Orthorhombic Sc4MoWN8 from first principles

This crystal was built from La2WN4 (Fddd; itself a constructed crystal) by replacing La by Sc, then replacing 50% of the W by Mo in an ordered pattern.

HSE06: hybrid DFT (our DFT code), gave the structure
r2SCAN: meta-GGA DFT (our DFT code), relaxed for itself
r2SCAN+SOC: meta-GGA DFT (our DFT code), relaxed for itself

Computing times, on virtual CPUs of a shared AMD EPYC server
Method | k-points | One run
HSE06 (our DFT code) | 5×5×5 | 92 s on 4 CPUs
HSE06 (VASP) | 3×3×3 | not given
r2SCAN (our DFT code) | 5×5×5 | 78 s on 1 CPU
MS-B86bl (VASP) | 5×5×5 | not given
r2SCAN+SOC (our DFT code) | 5×5×5 | 1.9 min on 2 CPUs
HISS (our DFT code) | 3×3×3 | 73 s on 1 CPU
One run is the wall time to compute the 14-atom cell from scratch, at fixed geometry with those k-points, plus any analysis of its bands, orbitals and charges, which differs between methods. Semilocal runs correct the energies, forces and stresses of HSE06 (VASP) for a coarse k-mesh, and a single run's time leaves them out.

Band gap (eV): HSE06 gives 1.64, r2SCAN gives 0.94, r2SCAN+SOC gives 0.94
Formation energy (eV/atom): HSE06 gives −1.170, r2SCAN gives −1.313, r2SCAN+SOC gives −1.309
Volume per atom (Å³): HSE06 gives 12.81, r2SCAN gives 12.88, r2SCAN+SOC gives 12.88
Harmonic-mean electron mass (m_e): r2SCAN gives 0.411, r2SCAN+SOC gives 0.412
Harmonic-mean hole mass (m_e): r2SCAN gives 0.93, r2SCAN+SOC gives 0.94

In HSE06 the gap is direct; the valence edge is mainly N p. The hybrid HISS in our DFT code disagrees on the band gap, giving 2.17 eV. PBEsol in our DFT code disagrees on the band gap, giving 0.51 eV.

At 0 K, PBEsol in our DFT code finds no imaginary vibration at the zone centre.

Orthorhombic, F222 (No. 22), with a = 6.247 Å, b = 9.966 Å, c = 11.520 Å
N 16k (0.338, 0.123, 0.0816), 16k (0.090, 0.127, 0.8310)
Sc 8i (1/4, 0.053, 1/4), 8f (0, 0.196, 0)
Mo 4d (1/4, 1/4, 3/4)
W 4b (0, 0, 1/2)

Sc has 6 N at 2.13 to 2.43 Å; Mo has 4 N at 1.84 Å; W has 4 N at 1.85 Å.